Relaxed point defects in Hf5BN4 (I4/m)

Each is one defect in a periodic cell, named by the atoms that it adds and removes. Nearby atoms may have rearranged, and its site needn't be the most stable one. Unless it was free, the lattice is the bulk crystal's, which may come from another functional.

As in place of one N atom (AsB8Hf40N31), relaxed in r2SCAN:
80
Lattice="-7.2628 7.2628 0 7.2628 0 9.1281 14.5256 14.5256 18.2561" pbc="T T T"
N -1.465 4.363 2.305
Hf -5.079 7.961 2.304
Hf 1.462 2.902 4.58
B 3.626 3.629 4.562
N 0.734 5.072 4.63
N -2.194 6.531 4.565
Hf -0.014 7.285 4.576
Hf -2.921 8.722 4.564
N 4.368 1.44 6.842
Hf 3.622 3.629 6.839
Hf 0.712 5.086 6.844
N 2.897 5.817 6.848
B 0.008 7.264 6.849
Hf 2.184 7.961 6.824
Hf -0.708 9.44 6.844
N -1.465 11.626 6.823
N 6.51 2.171 9.128
Hf 5.677 4.288 9.128
Hf 2.906 5.803 9.128
N 5.046 6.539 9.128
N 2.226 7.948 9.128
Hf 4.347 8.717 9.128
Hf 1.5 9.998 9.128
As 0.751 12.349 9.128
N 8.714 2.866 11.432
Hf 5.084 6.552 11.414
B 7.259 7.274 11.429
N 4.366 8.701 11.414
Hf 6.543 9.453 11.431
Hf 3.627 10.897 11.413
N 5.823 11.636 11.408
N 2.919 13.097 11.432
Hf 2.179 15.236 11.414
Hf 7.963 5.084 11.599
N 7.997 12.335 13.626
Hf 10.196 5.812 13.703
N 9.457 7.999 13.692
N 6.522 9.456 13.694
Hf 8.725 10.165 13.677
B 10.889 10.892 13.694
Hf 5.794 11.598 13.678
N 5.069 13.794 13.691
Hf 4.342 15.985 13.692
Hf 7.963 12.347 15.785
Hf 12.347 6.552 15.97
N 11.629 8.701 15.97
N 8.714 10.128 15.952
Hf 10.89 10.897 15.971
N 10.182 13.097 15.952
B 7.259 14.537 15.955
Hf 9.442 15.236 15.97
Hf 6.543 16.716 15.953
N 5.823 18.898 15.976
Hf 14.473 7.429 18.256
N 13.768 9.497 18.256
B 10.903 10.89 18.256
Hf 13.087 11.601 18.256
Hf 10.362 13.138 18.256
N 12.401 13.811 18.256
Hf 14.519 14.505 18.256
N 9.457 15.291 18.256
Hf 11.608 15.986 18.256
Hf 8.703 17.452 18.256
B 10.846 18.14 18.256
N 7.997 19.594 18.256
N 15.958 10.159 20.534
Hf 15.238 12.348 20.54
B 14.533 14.527 20.535
N 11.63 15.966 20.542
Hf 13.818 16.702 20.54
Hf 10.885 18.155 20.545
N 10.16 20.342 20.536
Hf 12.361 13.821 20.558
Hf 17.458 13.075 22.809
Hf 14.512 14.548 22.809
N 16.72 15.262 22.82
N 13.785 16.719 22.819
Hf 13.057 18.86 22.835
Hf 19.624 13.821 25.082
N 15.958 17.422 25.106
